Relaxed structures from a DFT study of the aqueous equilibrium [RuO(H2O)5]²⁺ + H2O2 ⇌ [Ru(HO2)(OH)(H2O)4]²⁺ + H2O; ligand, in any protonation state: peroxide

They can include metastable forms and fragments. Learned potentials proposed many of the starting structures.

A dissolved species (10 H, 7 O and 1 Ru atoms, charge +2, triplet), relaxed in B3LYP-D4 in a continuum of water:
18
pbc="F F F"
Ru -0.101 -0.126 -0.05
O 0.322 -1.018 2.548
O -0.705 -0.694 1.648
O 0.556 -1.825 -0.47
O -0.855 1.81 0.363
O 1.696 0.513 0.704
O -1.987 -0.534 -0.768
O 0.448 0.655 -1.92
H -0.146 -1.029 3.407
H 0.975 -1.851 -1.352
H -0.456 2.537 -0.148
H -0.85 2.086 1.297
H 2.471 0.388 0.127
H 1.906 0.109 1.57
H -2.451 -1.276 -0.338
H -2.056 -0.678 -1.73
H -0.129 0.439 -2.675
H 1.363 0.494 -2.212

A dissolved species (10 H, 7 O and 1 Ru atoms, charge +2, triplet), relaxed in B3LYP-D4 in a continuum of water:
18
pbc="F F F"
Ru -0.164 0.038 -0.168
O -2.331 -0.117 -2.137
O -1.427 0.554 -1.542
O 1.142 -0.671 1.323
O -1.566 0.511 1.322
O -0.983 -1.838 -0.263
O 0.653 1.923 -0.077
O 1.203 -0.559 -1.648
H 2.089 -0.691 1.095
H 1.076 -0.244 2.195
H -1.173 0.866 2.139
H -2.229 1.168 1.043
H -1.442 -2.153 0.536
H -0.395 -2.554 -0.563
H 0.538 2.415 0.756
H 1.589 2.008 -0.334
H 2.097 -0.746 -1.312
H 1.323 0.09 -2.364

A dissolved species (10 H, 7 O and 1 Ru atoms, charge +2, triplet), relaxed in B3LYP-D4 in a continuum of water:
18
pbc="F F F"
Ru -0.135 0.208 0.017
O -2 2.341 0.763
O -1.057 1.908 0.025
O 1.13 0.898 1.545
O 1.192 0.822 -1.431
O -1.459 -0.4 1.459
O 0.77 -1.689 0.135
O -1.457 -0.538 -1.433
H 1.658 1.679 1.302
H 1.772 0.234 1.857
H 2.132 0.86 -1.178
H 1.145 0.367 -2.291
H -1.083 -0.628 2.328
H -2.072 -1.116 1.211
H 1.712 -1.703 0.378
H 0.676 -2.259 -0.649
H -1.888 0.156 -1.964
H -1.039 -1.138 -2.075

A dissolved species (10 H, 7 O and 1 Ru atoms, charge +2, singlet), relaxed in B3LYP-D4 in a continuum of water:
18
pbc="F F F"
Ru -0.154 0.307 -0.186
O 2.173 0.575 -1.646
O 0.801 0.277 -1.728
O -0.768 2.044 -0.106
O 0.338 -1.737 0.052
O -1.808 -0.194 -1.368
O -1.268 -0.125 1.534
O 1.466 0.857 1.003
H 2.53 0.126 -2.439
H -0.146 2.624 0.377
H 0.916 -1.942 0.809
H -0.402 -2.369 0.086
H -2.333 -0.931 -1.006
H -2.433 0.546 -1.478
H -0.774 -0.405 2.327
H -2.007 -0.751 1.424
H 2.315 0.77 0.529
H 1.554 0.328 1.817

A dissolved species (10 H, 7 O and 1 Ru atoms, charge +2, singlet), relaxed in B3LYP-D4 in a continuum of water:
18
pbc="F F F"
Ru -0.259 0.006 0.176
O -1.287 -0.522 2.646
O -1.45 0.115 1.547
O -1.141 1.755 -0.6
O 1.084 -0.028 -1.459
O 0.584 -1.754 0.934
O 1.126 1.105 1.226
O -1.516 -1.159 -0.974
H -1.902 1.589 -1.184
H -0.528 2.305 -1.12
H 2.016 -0.242 -1.278
H 1.081 0.726 -2.075
H 1.557 -1.745 0.985
H 0.266 -1.89 1.848
H 1.95 0.637 1.452
H 1.38 1.966 0.847
H -1.757 -0.794 -1.845
H -1.206 -2.07 -1.124

A dissolved species (10 H, 7 O and 1 Ru atoms, charge +2, singlet), relaxed in B3LYP-D4 in a continuum of water:
18
pbc="F F F"
Ru 0.232 0.237 0.245
O 2.094 -1.793 0.395
O 1.854 -0.499 -0.101
O -0.416 -0.603 -1.59
O -1.713 1.003 0.174
O 0.963 1.943 -0.725
O -0.468 -1.415 1.306
O 0.497 1.11 1.847
H 2.776 -2.127 -0.222
H -0.639 0.026 -2.3
H -1.16 -1.229 -1.529
H -2.442 0.361 0.254
H -1.925 1.584 -0.579
H 0.615 2.776 -0.358
H 0.767 1.968 -1.679
H -1.386 -1.667 1.1
H 0.077 -2.21 1.152
H 0.276 0.536 2.609

A dissolved species (10 H, 7 O and 1 Ru atoms, charge +2, singlet), relaxed in B3LYP-D4 in a continuum of water:
18
pbc="F F F"
Ru -0.282 -0.017 0.202
O -1.272 -0.371 2.719
O -1.517 0.051 1.539
O -1.199 1.695 -0.604
O 1.1 0.007 -1.399
O 0.608 -1.746 0.981
O 1.011 1.131 1.323
O -1.492 -1.202 -0.998
H -1.922 1.502 -1.228
H -0.586 2.278 -1.086
H 2.049 0.029 -1.186
H 0.955 0.647 -2.118
H 1.341 -2.097 0.444
H 0.962 -1.632 1.881
H 1.859 0.705 1.546
H 1.223 2.015 0.972
H -1.635 -0.868 -1.902
H -1.203 -2.128 -1.086

A dissolved species with 12 outer waters (34 H, 19 O and 1 Ru atoms, charge +2, triplet), relaxed in B3LYP-D4 in a continuum of water:
54
pbc="F F F"
Ru 0.742 -1.599 -0.818
O 0.489 -2.177 1.961
O -0.216 -2.132 0.723
O 0.911 -3.378 -1.417
O 0.678 0.398 -0.232
O 2.615 -1.666 0.013
O -1.095 -1.409 -1.685
O 1.619 -0.929 -2.629
H 0.451 -1.223 2.252
H 1.432 -3.427 -2.239
H 0.091 1.039 -0.742
H 0.463 0.488 0.756
H 3.277 -1.157 -0.525
H 2.776 -1.425 0.983
H -1.875 -1.166 -1.072
H -1.088 -0.781 -2.455
H 1.012 -0.337 -3.141
H 2.494 -0.483 -2.5
O -0.521 0.412 -3.555
H -0.891 0.6 -4.43
H -0.678 1.206 -2.988
O -3.109 -0.773 -0.203
H -3.011 -1.027 0.752
H -3.936 -1.203 -0.533
O -2.961 1.908 0.051
H -3.788 2.371 -0.155
H -3.138 0.942 -0.104
O 2.76 1.655 2.621
H 3.184 2.299 3.209
H 2.951 1.943 1.696
O -5.379 -1.968 -1.15
H -5.215 -2.475 -1.962
H -6.072 -1.335 -1.395
O -2.796 -1.2 2.465
H -1.962 -1.675 2.607
H -2.59 -0.262 2.679
O 3.016 1.959 -0.11
H 2.858 2.832 -0.503
H 2.173 1.465 -0.222
O -2.177 1.508 2.66
H -2.499 2.154 3.306
H -2.506 1.802 1.776
O 3.311 -1.027 2.452
H 3.196 -0.055 2.589
H 4.265 -1.183 2.515
O -0.792 2.16 -1.51
H -1.637 2.188 -0.985
H -0.41 3.05 -1.467
O 3.975 -0.068 -1.661
H 4.883 -0.101 -1.998
H 3.864 0.79 -1.186
O 0.308 0.489 2.322
H 1.075 1.027 2.623
H -0.53 0.954 2.563

A dissolved species with 12 outer waters (34 H, 19 O and 1 Ru atoms, charge +2, singlet), relaxed in B3LYP-D4 in a continuum of water:
54
pbc="F F F"
Ru 0.138 0.854 -1.168
O 2.391 -0.094 -2.485
O 0.981 0.026 -2.564
O 0.078 2.633 -1.651
O -0.001 -1.138 -0.359
O -1.669 0.641 -2.191
O -0.9 1.2 0.575
O 1.922 1.118 -0.064
H 2.507 -1.092 -2.558
H 0.845 3.159 -1.298
H 0.905 -1.453 -0.074
H -0.276 -1.802 -1.048
H -1.661 -0.078 -2.898
H -2.382 0.402 -1.548
H -0.356 0.989 1.395
H -1.793 0.746 0.589
H 2.611 0.553 -0.461
H 1.778 0.819 0.876
O 0.891 0.525 2.341
H 0.536 -0.362 2.571
H 1.074 1.005 3.186
O -1.569 -1.247 -4.013
H -2.436 -1.585 -4.284
H -1.152 -1.974 -3.489
O 2.422 -2.731 -2.319
H 2.536 -2.714 -1.336
H 3.113 -3.311 -2.674
O -2.108 3.808 0.644
H -1.561 2.997 0.637
H -1.993 4.178 1.532
O -0.534 -1.865 2.33
H -1.421 -1.877 2.72
H -0.656 -1.653 1.381
O -0.313 -2.962 -2.308
H -0.638 -3.852 -2.105
H 0.663 -3.045 -2.435
O 1.485 -3.717 2.387
H 0.66 -3.181 2.458
H 1.194 -4.606 2.133
O 1.409 1.845 4.663
H 2.312 2.197 4.705
H 0.84 2.619 4.803
O 2.359 -2.201 0.333
H 3.056 -1.612 0.662
H 2.139 -2.817 1.082
O -4.556 2.608 0.209
H -5.138 2.732 0.974
H -3.737 3.123 0.417
O 2.292 3.876 -0.601
H 2.462 3.023 -0.157
H 2.12 4.505 0.116
O -3.263 0.267 -0.018
H -3.871 1.046 0.101
H -3.736 -0.522 0.287
